Relaxed structures from a DFT study of the aqueous cleavage of the Si-N bond of Si(NH2)3-NH2 (a cluster model of silicon nitride) by HF; 3 further explicit waters

They can include metastable forms and fragments. Learned potentials proposed many of the starting structures.

The reactants' complex (1 F, 15 H, 4 N, 3 O and 1 Si atoms, singlet), relaxed in B3LYP-D4 in a continuum of water:
24
pbc="F F F"
N -2.443 -0.204 0.379
Si -1.192 0.69 -0.372
N -0.053 1.421 0.665
N -0.226 -0.66 -1.158
N -1.7 1.835 -1.504
F 1.086 -2.041 0.611
O 2.535 1.476 -0.743
O -0.992 -1.995 2.258
O 3.415 -0.978 0.275
H -3.092 0.312 0.975
H -2.968 -0.877 -0.182
H 0.326 0.878 1.441
H -0.232 2.379 0.966
H 0.313 -1.256 -0.44
H 0.475 -0.287 -1.81
H -1.057 2.473 -1.968
H -2.571 1.727 -2.019
H 3.833 -0.87 1.142
H 2.895 0.627 -0.396
H 1.663 1.552 -0.298
H -1.564 -1.415 1.711
H -0.17 -2.07 1.712
H 2.534 -1.415 0.459
H -0.814 -1.302 -1.703

The products' complex (1 F, 15 H, 4 N, 3 O and 1 Si atoms, singlet), relaxed in B3LYP-D4 in a continuum of water:
24
pbc="F F F"
N 1.004 1.492 -0.402
Si -0.261 0.883 0.663
N 1.201 0.082 1.809
N -0.829 1.719 2.058
N -2.787 -1.32 -1.292
F -1.493 1.539 -0.328
O 1.132 -2.486 -0.56
O -0.733 -0.703 0.406
O 1.926 -0.384 -2.248
H 0.708 2.264 -0.999
H 1.893 1.749 0.026
H 0.805 -0.475 2.572
H 1.825 0.772 2.238
H -2.945 -2.329 -1.345
H -1.55 2.429 1.98
H -1.506 -0.858 -0.219
H -2.592 -1.004 -2.246
H -0.332 1.775 2.942
H 1.79 -0.556 1.265
H 0.434 -1.924 -0.147
H 1.528 -1.868 -1.214
H 1.592 0.298 -1.591
H -3.68 -0.898 -1.024
H 2.872 -0.196 -2.343

An intermediate (1 F, 15 H, 4 N, 3 O and 1 Si atoms, singlet), relaxed in B3LYP-D4 in a continuum of water:
24
pbc="F F F"
N 0.922 -0.424 -0.688
Si -0.156 0.785 -0.005
N -1.156 1.709 -1.109
N -0.349 0.877 1.732
N -1.591 -0.653 0.001
F 1.086 1.961 0.004
O -0.659 0.766 -3.722
O 1.067 -1.094 3.22
O 2.206 -2.281 0.951
H 1.762 -1.586 0.381
H 1.732 -0.025 -1.163
H -0.933 2.701 -1.168
H -2.169 1.607 -1.056
H -1.268 0.683 2.129
H 0.014 1.73 2.156
H -1.801 -1.004 -0.939
H -2.482 -0.329 0.391
H 0.583 -0.4 2.703
H -1.309 -1.464 0.56
H -0.812 1.093 -2.792
H 1.543 -1.592 2.52
H 0.106 0.176 -3.647
H 0.509 -1.119 -1.31
H 3.155 -2.116 0.851

An intermediate (1 F, 15 H, 4 N, 3 O and 1 Si atoms, singlet), relaxed in B3LYP-D4 in a continuum of water:
24
pbc="F F F"
N -1.451 -0.319 0.997
Si -0.842 0.95 -0.447
N -2.429 1.634 -0.462
N -0.41 -0.451 -1.432
N 0.38 1.528 0.683
F -0.286 2.016 -1.676
O 0.758 -2.09 1.942
O 2.52 -0.241 0.955
O 2.259 -1.183 -1.639
H -2.234 -0.904 0.69
H -1.778 0.177 1.832
H -2.699 2.292 -1.187
H -3.237 1.215 -0.014
H -0.524 -0.281 -2.431
H -0.865 -1.338 -1.217
H 0.12 1.565 1.668
H 1.464 -1.479 1.606
H 0.833 -2.883 1.391
H 0.786 2.428 0.432
H -0.704 -0.963 1.31
H 1.786 0.432 0.848
H 2.62 -0.594 0.041
H 2.635 -0.616 -2.329
H 1.299 -0.894 -1.56

An intermediate (1 F, 15 H, 4 N, 3 O and 1 Si atoms, singlet), relaxed in B3LYP-D4 in a continuum of water:
24
pbc="F F F"
N -1.426 0.798 0.739
Si -0.108 -0.117 1.394
N 1.497 0.082 0.484
N -0.089 -1.259 2.665
N -0.519 -1.575 0.116
F 0.335 1.165 2.428
O -0.551 -0.813 -2.692
O 1.3 0.844 -2.023
O -0.399 2.717 -1.218
H -1.815 1.526 1.336
H -2.172 0.338 0.223
H 2.037 -0.79 0.476
H 2.091 0.774 0.952
H -0.355 -2.235 2.583
H 0.06 -0.975 3.629
H -0.585 -1.274 -0.878
H -1.419 -2.011 0.343
H -1.315 -0.276 -2.945
H 0.171 -2.333 0.142
H 0.202 -0.144 -2.514
H -0.801 2.124 -0.543
H 2.131 0.911 -2.513
H 0.303 2.123 -1.611
H 1.428 0.4 -0.574
